Relaxed structures: MgCl2 on WTeSe

In the stack, the two sheets are strained by up to about 3% to share a cell.

The stack (Cl24Mg12Se13Te13W13), relaxed in r2SCAN+rVV10:
75
Lattice="12.4366 0 0 -6.2183 10.7704 0 0 0 23.6831" pbc="T T F"
Te 5.264 0.277 7.008
Te 8.612 1.105 7.01
Te -0.478 1.932 7.011
Te 2.871 2.761 7.01
Te 6.219 3.59 7.01
Te 9.566 4.417 7.01
Te 0.478 5.244 7.008
Te 3.828 6.074 7.01
Te 7.174 6.903 7.009
Te -1.914 7.733 7.006
Te 1.438 8.559 7.006
Te 4.785 9.389 7.01
Te -4.305 10.219 7.009
W -0.475 9.113 8.848
W 0 0 8.857
W 3.35 0.83 8.854
W 6.7 1.658 8.854
W 10.046 2.485 8.857
W 0.957 3.312 8.856
W 4.307 4.141 8.856
W 7.652 4.971 8.856
W -1.437 5.8 8.851
W 1.913 6.623 8.852
W 5.261 7.455 8.856
W -3.828 8.287 8.852
W 2.873 9.94 8.854
Se -1.913 7.737 10.448
Se 1.437 8.554 10.45
Se 5.269 0.275 10.453
Se 8.613 1.102 10.461
Se -0.479 1.933 10.463
Se 2.873 2.761 10.462
Se 6.221 3.59 10.463
Se 9.564 4.421 10.459
Se 0.472 5.245 10.455
Se 3.825 6.071 10.46
Se 7.174 6.907 10.461
Se 4.785 9.386 10.462
Se -4.301 10.222 10.458
Cl 4.447 0.169 13.939
Cl 10.674 0.175 13.926
Cl 1.347 1.964 13.922
Cl 7.561 1.968 13.924
Cl -1.759 3.758 13.925
Cl 4.453 3.762 13.921
Cl 1.354 5.56 13.936
Cl 7.568 5.551 13.928
Cl -1.758 7.345 13.94
Cl 4.459 7.355 13.924
Cl -4.876 9.139 13.926
Cl 1.342 9.154 13.938
Mg 0.311 0.177 15.315
Mg 6.529 0.178 15.317
Mg 3.419 1.973 15.315
Mg 9.638 1.973 15.315
Mg 0.3 3.747 15.302
Mg 6.518 3.749 15.3
Mg -2.798 5.562 15.316
Mg 3.42 5.563 15.315
Mg 0.311 7.358 15.318
Mg 6.529 7.358 15.315
Mg -2.811 9.132 15.305
Mg 3.411 9.136 15.302
Cl 2.382 0.169 16.695
Cl 8.603 0.171 16.695
Cl -0.725 1.964 16.696
Cl 5.492 1.966 16.696
Cl 2.381 3.76 16.692
Cl 8.6 3.761 16.692
Cl -0.725 5.553 16.696
Cl 5.493 5.555 16.693
Cl -3.836 7.349 16.697
Cl 2.385 7.351 16.697
Cl -0.729 9.147 16.694
Cl 5.49 9.147 16.692
